Relaxed structures: I-42d AgAlS2(103) on R-3m Ba3As2O8(0001)

2 cells of AgAlS2(103) on 4 of Ba3As2O8(0001), with [010] along [1-210]; the film is strained by +0.8% and −0.2% in the plane and −0.4% along its normal. The learned potential PET-MAD placed the film on the substrate, for up to three pairs of terminations. DFT then relaxed up to 6 Å on each side of the interface, with the rest of the substrate held and the rest of the film rigid, and the same atoms of each slab alone.

The interface (28 Ag, 28 Al, 24 As, 36 Ba, 96 O and 56 S atoms), relaxed in r2SCAN+rVV10:
268
Lattice="5.7519 0 0 0 19.9251 0 0 0 56" pbc="T T F"
Ba 2.88 4.979 7.027
Ba 0.004 9.96 7.027
Ba 2.88 14.941 7.027
Ba 0.004 19.923 7.027
O 2.861 0.076 7.455
O 4.256 2.444 7.462
O 1.511 2.469 7.465
O 5.737 5.057 7.455
O 1.38 7.425 7.462
O 4.387 7.45 7.465
O 2.861 10.039 7.455
O 1.511 12.431 7.465
O 4.256 12.406 7.462
O 5.737 15.02 7.455
O 1.38 17.388 7.462
O 4.387 17.413 7.465
As 2.876 1.66 8.055
As 0.001 6.641 8.055
As 2.876 11.622 8.055
As 0.001 16.603 8.055
Ba 0.002 3.325 9.542
O 2.876 4.978 9.484
Ba 2.877 8.307 9.542
O 0 9.959 9.484
Ba 0.002 13.288 9.542
O 2.876 14.941 9.484
Ba 2.877 18.269 9.542
O 0 19.922 9.484
O 2.876 1.651 9.751
O 0 6.632 9.751
O 2.876 11.613 9.751
O 0 16.595 9.751
As 0 0 11.176
As 2.876 4.981 11.176
As 0 9.963 11.176
As 2.876 14.944 11.176
O 0 1.603 11.732
O 1.488 4.18 11.732
O 4.264 4.18 11.732
O 2.876 6.584 11.732
O 1.388 9.161 11.732
O 4.364 9.161 11.732
O 0 11.566 11.732
O 1.488 14.142 11.732
O 4.264 14.142 11.732
O 2.876 16.547 11.732
O 1.388 19.124 11.732
O 4.364 19.124 11.732
Ba 2.876 1.66 12.301
Ba 0 6.642 12.301
Ba 2.876 11.623 12.301
Ba 0 16.604 12.301
Ba 0 3.321 13.947
Ba 2.876 8.302 13.947
Ba 0 13.283 13.947
Ba 2.876 18.265 13.947
O 1.388 0.801 14.516
O 4.364 0.801 14.516
O 2.876 3.378 14.516
O 1.488 5.783 14.516
O 4.264 5.783 14.516
O 0 8.36 14.516
O 1.388 10.764 14.516
O 4.364 10.764 14.516
O 2.876 13.341 14.516
O 1.488 15.745 14.516
O 4.264 15.745 14.516
O 0 18.322 14.516
As 0 0 15.095
As 2.876 4.981 15.095
As 0 9.963 15.095
As 2.876 14.944 15.095
O 0 3.321 16.526
O 2.876 8.302 16.526
O 0 13.283 16.526
O 2.876 18.265 16.526
Ba 2.876 1.66 16.658
Ba 0 6.642 16.658
Ba 2.876 11.623 16.658
Ba 0 16.604 16.658
O 0 0 16.79
O 2.876 4.981 16.79
O 0 9.963 16.79
O 2.876 14.944 16.79
As 0 3.321 18.221
As 2.876 8.302 18.221
As 0 13.283 18.221
As 2.876 18.265 18.221
O 1.388 2.519 18.8
O 4.364 2.519 18.8
O 0 4.924 18.8
O 1.488 7.501 18.8
O 4.264 7.501 18.8
O 2.876 9.905 18.8
O 1.388 12.482 18.8
O 4.364 12.482 18.8
O 0 14.886 18.8
O 1.488 17.463 18.8
O 4.264 17.463 18.8
O 2.876 19.868 18.8
Ba 0 0 19.369
Ba 2.876 4.981 19.369
Ba 0 9.963 19.369
Ba 2.876 14.944 19.369
Ba 2.876 1.66 21.015
Ba 0 6.642 21.015
Ba 2.876 11.623 21.015
Ba 0 16.604 21.015
O 4.359 4.112 21.504
O 1.395 14.061 21.532
O 1.573 19.065 21.526
O 5.73 1.724 21.633
O 1.372 4.117 21.595
O 2.803 6.698 21.614
O 1.418 9.094 21.59
O 4.172 9.099 21.569
O 4.376 14.069 21.58
O 2.96 16.664 21.635
O 4.331 19.071 21.583
O 0.009 11.683 21.668
As 5.726 3.336 22.145
As 2.942 18.279 22.147
As 2.801 8.299 22.171
As 0.016 13.303 22.169
O 0.254 16.754 23.517
O 2.549 1.77 23.623
O 5.515 6.803 23.558
O 3.059 11.665 23.649
Ba 2.942 4.9 23.724
Ba 5.576 9.876 23.748
Ba 2.847 14.836 23.74
O 5.602 3.461 23.825
O 0.081 13.46 23.848
O 2.924 18.388 23.832
Ba 0.202 19.861 23.759
O 2.782 8.341 23.858
As 5.689 6.635 25.226
As 0.103 16.653 25.191
As 2.926 1.697 25.268
As 2.786 11.614 25.318
O 4.424 1.021 25.593
O 1.338 5.797 25.642
O 4.434 15.848 25.634
O 1.202 11.148 25.669
O 4.372 5.799 25.881
O 5.749 8.178 25.944
O 1.411 15.794 25.852
O 0.08 18.193 25.87
O 2.871 3.244 25.959
O 3.896 10.476 25.962
O 3.058 13.14 25.988
O 1.715 0.798 26.089
Ba 0.013 3.371 26.344
Ba 3.009 18.132 26.328
Ba 2.798 7.988 26.409
Ba 5.727 13.55 26.409
Ag 5.425 10.261 27.482
Ag 2.348 1.25 28.298
S 4.45 0.011 28.696
S 1.656 9.872 28.737
S 1.174 5.889 28.994
S 4.111 15.861 29.06
Ag 0.083 8.105 29.567
Ag 3.168 18.072 29.83
S 3.909 12.325 29.981
S 0.948 2.392 30.051
Al 0.285 4.492 30.34
Al 3.171 14.372 30.289
Al 5.396 0.542 30.571
Al 2.587 10.543 30.578
Ag 2.403 6.732 31.047
Ag 5.429 16.639 31.087
S 4.004 8.817 31.151
S 1.127 18.804 31.151
S 4.339 4.898 31.699
S 1.491 14.805 31.689
Ag 2.511 3.026 31.963
Ag 5.348 12.955 31.953
S 4.042 0.99 32.335
S 1.181 10.946 32.321
Al 5.507 9.244 32.777
Al 2.622 19.206 32.79
S 0.975 7.359 33.139
S 3.845 17.324 33.125
Al 5.503 5.513 33.547
Al 2.628 15.467 33.536
S 1.194 3.83 34.024
S 4.07 13.792 34.024
Ag 5.509 1.736 34.265
Ag 2.633 11.698 34.265
S 4.334 9.827 34.623
S 1.458 19.79 34.623
Ag 2.639 7.954 34.987
Ag 5.515 17.916 34.987
S 4.07 5.855 35.225
S 1.194 15.818 35.225
Al 2.638 4.184 35.717
Al 5.514 14.146 35.717
S 3.818 2.303 36.092
S 0.943 12.265 36.092
Al 2.639 0.421 36.457
Al 5.515 10.383 36.457
S 1.194 8.712 36.951
S 4.07 18.675 36.951
Ag 5.509 6.618 37.192
Ag 2.633 16.581 37.192
S 1.458 4.747 37.55
S 4.334 14.71 37.55
Ag 5.515 2.874 37.914
Ag 2.639 12.836 37.914
S 1.194 0.775 38.152
S 4.07 10.738 38.152
Al 2.638 9.066 38.644
Al 5.514 19.029 38.644
S 3.818 7.185 39.019
S 0.943 17.148 39.019
Al 2.639 5.303 39.384
Al 5.515 15.266 39.384
S 4.07 3.632 39.878
S 1.194 13.595 39.878
Ag 2.633 1.538 40.119
Ag 5.509 11.501 40.119
S 1.458 9.63 40.477
S 4.334 19.592 40.477
Ag 5.515 7.756 40.841
Ag 2.639 17.719 40.841
S 1.194 5.657 41.079
S 4.07 15.62 41.079
Al 5.514 3.986 41.571
Al 2.638 13.949 41.571
S 0.943 2.105 41.946
S 3.818 12.068 41.946
Al 5.515 0.224 42.311
Al 2.639 10.186 42.311
S 4.07 8.515 42.805
S 1.194 18.477 42.805
Ag 2.633 6.421 43.046
Ag 5.509 16.383 43.046
S 4.325 4.553 43.401
S 1.449 14.516 43.401
Ag 2.637 2.693 43.841
Ag 5.513 12.655 43.841
S 4.066 0.572 44.026
S 1.19 10.535 44.026
Al 5.495 8.848 44.508
Al 2.619 18.811 44.508
S 0.984 6.994 44.865
S 3.86 16.957 44.865
Al 5.481 5.183 45.259
Al 2.605 15.145 45.259
S 1.032 3.347 45.727
S 3.908 13.31 45.727
Ag 5.38 1.182 46.156
Ag 2.504 11.145 46.156
S 4.357 9.401 46.355
S 1.481 19.364 46.355
Al 2.948 3.561 46.797
Al 0.072 13.524 46.797
S 4 5.472 46.903
S 1.125 15.434 46.903
Ag 2.372 7.65 46.976
Ag 5.248 17.613 46.976
Al 0.281 9.754 47.818
Al 3.157 19.716 47.818
S 3.793 1.947 48.02
S 0.917 11.91 48.02
S 1.214 8.317 49.011
S 4.09 18.28 49.011

The strained slab of I-42d AgAlS2(103) alone (28 Ag, 28 Al and 56 S atoms), relaxed in r2SCAN+rVV10:
112
Lattice="5.7519 0 0 0 19.9251 0 0 0 33.6" pbc="T T F"
S 4.57 0.171 6.568
S 1.694 10.134 6.568
S 1.199 6.017 7.003
S 4.075 15.979 7.003
Ag 2.766 1.546 7.211
Ag 5.642 11.508 7.211
Ag 0.267 8.3 7.527
Ag 3.143 18.263 7.527
S 0.902 2.517 8.329
Al 0.21 4.627 8.264
S 3.778 12.48 8.328
Al 3.086 14.589 8.264
Al 5.444 0.551 8.538
Al 2.568 10.514 8.538
Ag 2.393 6.792 9.08
S 4.045 8.842 9.08
Ag 5.269 16.755 9.08
S 1.169 18.805 9.08
S 4.309 4.984 9.7
S 1.433 14.946 9.7
Ag 2.72 3.005 10.117
Ag 5.596 12.967 10.117
S 4.091 0.886 10.348
S 1.216 10.848 10.348
Al 5.471 9.213 10.794
Al 2.595 19.175 10.794
S 0.957 7.351 11.175
S 3.833 17.314 11.175
Al 5.497 5.497 11.566
Al 2.621 15.46 11.566
S 1.18 3.812 12.045
S 4.056 13.775 12.045
Ag 5.495 1.718 12.287
Ag 2.619 11.681 12.287
S 4.32 9.81 12.645
S 1.444 19.772 12.645
Ag 2.625 7.936 13.009
Ag 5.501 17.899 13.009
S 4.056 5.837 13.246
S 1.181 15.8 13.246
Al 2.624 4.166 13.739
Al 5.5 14.129 13.739
S 3.805 2.285 14.113
S 0.929 12.248 14.113
Al 2.625 0.404 14.479
Al 5.501 10.366 14.479
S 1.18 8.695 14.972
S 4.056 18.657 14.972
Ag 5.495 6.601 15.214
Ag 2.619 16.563 15.214
S 1.444 4.73 15.572
S 4.32 14.692 15.572
Ag 5.501 2.856 15.936
Ag 2.625 12.819 15.936
S 1.181 0.757 16.174
S 4.056 10.72 16.174
Al 2.624 9.049 16.666
Al 5.5 19.011 16.666
S 3.805 7.168 17.04
S 0.929 17.13 17.04
Al 2.625 5.286 17.405
Al 5.501 15.248 17.405
S 4.056 3.615 17.899
S 1.18 13.577 17.899
Ag 2.619 1.521 18.14
Ag 5.495 11.483 18.14
S 1.444 9.612 18.499
S 4.32 19.575 18.499
Ag 5.501 7.739 18.863
Ag 2.625 17.701 18.863
S 1.181 5.64 19.101
S 4.056 15.602 19.101
Al 5.5 3.969 19.592
Al 2.624 13.931 19.592
S 0.929 2.088 19.967
S 3.805 12.05 19.967
Al 5.501 0.206 20.332
Al 2.625 10.168 20.332
S 4.056 8.497 20.826
S 1.18 18.46 20.826
Ag 2.619 6.403 21.067
Ag 5.495 16.366 21.067
S 4.311 4.536 21.423
S 1.435 14.498 21.423
Ag 2.623 2.675 21.862
Ag 5.499 12.638 21.862
S 4.053 0.555 22.048
S 1.177 10.517 22.048
Al 5.481 8.831 22.529
Al 2.605 18.794 22.529
S 0.97 6.977 22.887
S 3.846 16.939 22.887
Al 5.467 5.165 23.281
Al 2.591 15.127 23.281
S 1.018 3.33 23.748
S 3.894 13.292 23.748
Ag 5.366 1.165 24.177
Ag 2.49 11.127 24.177
S 4.343 9.384 24.376
S 1.467 19.346 24.376
Al 2.934 3.544 24.819
Al 0.058 13.507 24.819
S 3.987 5.454 24.924
S 1.111 15.417 24.924
Ag 2.358 7.633 24.998
Ag 5.234 17.596 24.998
Al 0.267 9.736 25.84
Al 3.143 19.699 25.84
S 3.779 1.93 26.042
S 0.903 11.892 26.042
S 1.2 8.3 27.033
S 4.076 18.262 27.033

The interface (28 Ag, 28 Al, 24 As, 36 Ba, 96 O and 56 S atoms), relaxed in r2SCAN+rVV10:
268
Lattice="5.7519 0 0 0 19.9251 0 0 0 56" pbc="T T F"
Ba 2.88 4.979 7.014
Ba 0.004 9.96 7.014
Ba 2.88 14.941 7.014
Ba 0.004 19.923 7.014
O 2.861 0.076 7.442
O 4.256 2.444 7.449
O 5.737 5.057 7.442
O 1.38 7.425 7.449
O 2.861 10.039 7.442
O 4.256 12.406 7.449
O 5.737 15.02 7.442
O 1.38 17.388 7.449
O 1.511 2.469 7.452
O 4.387 7.45 7.452
O 1.511 12.431 7.452
O 4.387 17.413 7.452
As 2.876 1.66 8.043
As 0.001 6.641 8.043
As 2.876 11.622 8.043
As 0.001 16.603 8.043
Ba 0.002 3.325 9.529
O 2.876 4.978 9.471
Ba 2.877 8.307 9.529
O 0 9.959 9.471
Ba 0.002 13.288 9.529
O 2.876 14.941 9.471
Ba 2.877 18.269 9.529
O 0 19.922 9.471
O 2.876 1.651 9.738
O 0 6.632 9.738
O 2.876 11.613 9.738
O 0 16.595 9.738
As 0 0 11.164
As 2.876 4.981 11.164
As 0 9.963 11.164
As 2.876 14.944 11.164
O 0 1.603 11.72
O 1.488 4.18 11.72
O 4.264 4.18 11.72
O 2.876 6.584 11.72
O 1.388 9.161 11.72
O 4.364 9.161 11.72
O 0 11.566 11.72
O 1.488 14.142 11.72
O 4.264 14.142 11.72
O 2.876 16.547 11.72
O 1.388 19.124 11.72
O 4.364 19.124 11.72
Ba 2.876 1.66 12.288
Ba 0 6.642 12.288
Ba 2.876 11.623 12.288
Ba 0 16.604 12.288
Ba 0 3.321 13.935
Ba 2.876 8.302 13.935
Ba 0 13.283 13.935
Ba 2.876 18.265 13.935
O 1.388 0.801 14.503
O 4.364 0.801 14.503
O 2.876 3.378 14.503
O 1.488 5.783 14.503
O 4.264 5.783 14.503
O 0 8.36 14.503
O 1.388 10.764 14.503
O 4.364 10.764 14.503
O 2.876 13.341 14.503
O 1.488 15.745 14.503
O 4.264 15.745 14.503
O 0 18.322 14.503
As 0 0 15.083
As 2.876 4.981 15.083
As 0 9.963 15.083
As 2.876 14.944 15.083
O 0 3.321 16.514
O 2.876 8.302 16.514
O 0 13.283 16.514
O 2.876 18.265 16.514
Ba 2.876 1.66 16.645
Ba 0 6.642 16.645
Ba 2.876 11.623 16.645
Ba 0 16.604 16.645
O 0 0 16.777
O 2.876 4.981 16.777
O 0 9.963 16.777
O 2.876 14.944 16.777
As 0 3.321 18.208
As 2.876 8.302 18.208
As 0 13.283 18.208
As 2.876 18.265 18.208
O 1.388 2.519 18.788
O 4.364 2.519 18.788
O 0 4.924 18.788
O 1.488 7.501 18.788
O 4.264 7.501 18.788
O 2.876 9.905 18.788
O 1.388 12.482 18.788
O 4.364 12.482 18.788
O 0 14.886 18.788
O 1.488 17.463 18.788
O 4.264 17.463 18.788
O 2.876 19.868 18.788
Ba 0 0 19.356
Ba 2.876 4.981 19.356
Ba 0 9.963 19.356
Ba 2.876 14.944 19.356
Ba 2.876 1.66 21.002
Ba 0 6.642 21.002
Ba 2.876 11.623 21.002
Ba 0 16.604 21.002
O 1.375 4.116 21.544
O 2.91 6.708 21.545
O 4.286 9.114 21.535
O 4.38 14.08 21.531
O 5.74 1.724 21.569
O 4.36 4.127 21.605
O 1.511 9.105 21.559
O 0.014 11.688 21.563
O 1.395 14.09 21.602
O 2.836 16.67 21.576
O 1.466 19.071 21.56
O 4.236 19.061 21.59
As 0 3.32 22.133
As 2.904 8.309 22.093
As 0.001 13.285 22.125
As 2.844 18.269 22.137
O 2.933 1.589 23.584
O 0.227 6.648 23.573
O 2.814 11.614 23.583
O 5.488 16.627 23.578
Ba 0.035 9.987 23.749
Ba 5.721 0.016 23.771
O 0.061 3.312 23.822
Ba 2.801 4.99 23.752
O 2.957 8.316 23.779
O 5.68 13.278 23.813
Ba 2.969 14.937 23.755
O 2.782 18.272 23.827
As 2.882 1.648 25.276
As 0.048 6.659 25.258
As 2.873 11.63 25.277
As 5.699 16.614 25.257
O 4.372 5.895 25.729
O 1.389 15.852 25.687
O 2.86 3.253 25.808
O 0.028 8.248 25.843
O 4.26 10.838 25.841
O 1.499 0.867 25.87
O 4.244 0.877 25.929
O 1.52 10.825 25.906
O 2.88 13.213 25.867
O 5.723 18.191 25.879
O 1.365 5.859 25.974
O 4.403 15.8 25.992
Ba 2.928 8.321 26.208
Ba 0.019 3.337 26.305
Ba 5.747 13.276 26.299
Ba 2.802 18.248 26.287
S 3.566 4.465 28.657
S 1.413 15.052 28.723
S 0.599 18.45 29.414
S 3.519 8.228 29.537
Al 2.796 6.081 29.732
Al 0.03 16.288 29.712
S 3.797 11.807 30.522
Al 5.501 0.143 30.61
S 0.862 2.016 30.588
Ag 5.013 4.194 30.606
Al 2.674 9.935 30.642
Ag 2.147 13.801 30.662
S 4.111 15.852 31.135
S 1.157 5.874 31.234
Ag 2.206 17.625 31.288
Ag 5.111 7.65 31.443
S 3.638 19.784 31.746
S 0.786 9.788 31.758
Al 2.317 1.671 32.259
Al 5.2 11.593 32.265
S 3.577 3.462 32.719
S 0.665 13.41 32.704
Al 5.214 15.312 33.009
Al 2.346 5.31 33.051
S 3.76 7.02 33.522
S 0.927 16.981 33.472
Ag 2.293 9.12 33.705
Ag 5.165 19.066 33.68
S 1.165 0.984 34.094
S 4.034 10.955 34.099
Ag 5.273 2.857 34.517
Ag 2.377 12.843 34.504
S 0.897 4.997 34.721
S 3.773 14.959 34.721
Al 5.217 6.668 35.213
Al 2.341 16.631 35.213
S 0.645 8.549 35.587
S 3.521 18.512 35.587
Al 2.342 0.468 35.953
Al 5.218 10.431 35.953
S 3.773 2.14 36.447
S 0.897 12.102 36.447
Ag 2.336 4.234 36.688
Ag 5.212 14.196 36.688
S 4.037 6.105 37.046
S 1.161 16.067 37.046
Ag 2.342 7.978 37.41
Ag 5.218 17.941 37.41
S 0.897 0.114 37.648
S 3.773 10.077 37.648
Al 5.217 1.786 38.14
Al 2.341 11.748 38.14
S 0.645 3.667 38.514
S 3.521 13.629 38.514
Al 5.218 5.548 38.88
Al 2.342 15.511 38.88
S 0.897 7.22 39.373
S 3.773 17.182 39.373
Ag 5.212 9.313 39.615
Ag 2.336 19.276 39.615
S 4.037 1.222 39.973
S 1.161 11.185 39.973
Ag 2.342 3.095 40.337
Ag 5.218 13.058 40.337
S 3.773 5.194 40.575
S 0.897 15.157 40.575
Al 2.341 6.866 41.067
Al 5.217 16.828 41.067
S 3.521 8.747 41.441
S 0.645 18.709 41.441
Al 5.218 0.666 41.807
Al 2.342 10.628 41.807
S 0.897 2.337 42.3
S 3.773 12.3 42.3
Ag 5.212 4.431 42.542
Ag 2.336 14.393 42.542
S 1.161 6.302 42.9
S 4.037 16.265 42.9
Ag 5.218 8.175 43.264
Ag 2.342 18.138 43.264
S 3.773 0.312 43.502
S 0.897 10.274 43.502
Al 2.339 2.001 43.978
Al 5.215 11.963 43.978
S 3.554 3.851 44.377
S 0.678 13.813 44.377
Al 2.31 5.711 44.754
Al 5.186 15.674 44.754
S 3.808 7.348 45.198
S 0.932 17.311 45.198
Ag 2.433 9.471 45.421
Ag 5.309 19.434 45.421
S 1.146 1.475 45.831
S 4.022 11.437 45.831
Ag 4.996 3.245 46.457
S 0.878 5.336 46.46
Ag 2.12 13.207 46.457
S 3.754 15.298 46.46
Al 5.166 7.013 47.009
Al 2.29 16.976 47.009
S 0.627 8.982 47.204
S 3.503 18.945 47.204
Al 2.816 1.132 47.264
Al 5.692 11.094 47.264
Ag 2.881 4.814 48.007
Ag 0.005 14.776 48.007
Ag 2.49 7.993 48.315
Ag 5.366 17.955 48.315
S 3.774 2.522 48.541
S 0.898 12.485 48.541
S 4.299 6.644 48.981
S 1.423 16.607 48.981

The strained slab of I-42d AgAlS2(103) alone (28 Ag, 28 Al and 56 S atoms), relaxed in r2SCAN+rVV10:
112
Lattice="5.7519 0 0 0 19.9251 0 0 0 33.6" pbc="T T F"
S 3.843 4.849 6.559
S 0.996 14.832 6.559
S 3.508 8.407 7.553
S 0.636 18.376 7.562
Al 2.859 6.254 7.758
Al 5.744 16.221 7.762
Ag 4.937 4.118 8.609
Ag 2.045 14.047 8.608
S 0.846 1.981 8.666
S 3.722 11.934 8.663
Al 5.535 0.077 8.756
Al 2.658 10.031 8.753
S 1.198 5.887 9.221
S 4.077 15.84 9.215
Ag 5.099 7.643 9.411
Ag 2.236 17.603 9.412
S 0.753 9.818 9.834
S 3.631 19.784 9.837
Al 2.32 1.687 10.323
Al 5.194 11.646 10.324
S 3.579 3.495 10.729
S 0.7 13.453 10.734
Al 2.34 5.354 11.075
Al 5.216 15.316 11.073
S 3.782 7.04 11.557
S 0.907 17.002 11.555
Ag 2.31 9.147 11.745
Ag 5.19 19.109 11.748
S 1.168 1.033 12.168
S 4.043 10.993 12.168
Ag 5.243 2.906 12.555
Ag 2.37 12.869 12.557
S 0.907 5.017 12.774
S 3.783 14.979 12.774
Al 5.227 6.688 13.267
Al 2.352 16.651 13.267
S 0.656 8.569 13.641
S 3.532 18.532 13.641
Al 2.352 0.488 14.007
Al 5.228 10.451 14.007
S 3.783 2.16 14.5
S 0.907 12.122 14.5
Ag 2.346 4.253 14.742
Ag 5.222 14.216 14.742
S 4.047 6.125 15.1
S 1.171 16.087 15.1
Ag 2.352 7.998 15.464
Ag 5.228 17.96 15.464
S 0.907 0.134 15.701
S 3.783 10.097 15.701
Al 5.227 1.806 16.194
Al 2.352 11.768 16.194
S 0.656 3.687 16.568
S 3.532 13.649 16.568
Al 5.228 5.568 16.933
Al 2.352 15.531 16.933
S 0.907 7.24 17.427
S 3.783 17.202 17.427
Ag 5.222 9.334 17.669
Ag 2.346 19.296 17.669
S 4.047 1.242 18.027
S 1.171 11.205 18.027
Ag 2.352 3.115 18.391
Ag 5.228 13.078 18.391
S 3.783 5.214 18.628
S 0.907 15.177 18.628
Al 2.352 6.886 19.12
Al 5.227 16.848 19.12
S 3.532 8.767 19.495
S 0.656 18.729 19.495
Al 5.228 0.686 19.86
Al 2.352 10.648 19.86
S 0.907 2.357 20.354
S 3.783 12.32 20.354
Ag 5.222 4.451 20.596
Ag 2.346 14.414 20.596
S 1.171 6.322 20.954
S 4.047 16.285 20.954
Ag 5.228 8.195 21.318
Ag 2.352 18.158 21.318
S 3.783 0.332 21.555
S 0.907 10.294 21.555
Al 2.349 2.021 22.032
Al 5.225 11.983 22.032
S 3.564 3.871 22.431
S 0.688 13.834 22.431
Al 2.32 5.731 22.808
Al 5.196 15.694 22.808
S 3.818 7.368 23.252
S 0.942 17.331 23.252
Ag 2.444 9.491 23.474
Ag 5.319 19.454 23.474
S 1.157 1.495 23.885
S 4.032 11.457 23.885
Ag 5.006 3.265 24.511
S 0.888 5.356 24.514
Ag 2.13 13.227 24.511
S 3.764 15.319 24.514
Al 5.176 7.033 25.062
Al 2.3 16.996 25.062
Al 2.826 1.152 25.318
S 0.637 9.002 25.258
Al 5.702 11.114 25.318
S 3.513 18.965 25.258
Ag 2.891 4.834 26.061
Ag 0.015 14.796 26.061
Ag 2.5 8.013 26.369
Ag 5.376 17.975 26.369
S 3.784 2.542 26.595
S 0.909 12.505 26.595
S 4.31 6.664 27.035
S 1.434 16.627 27.035
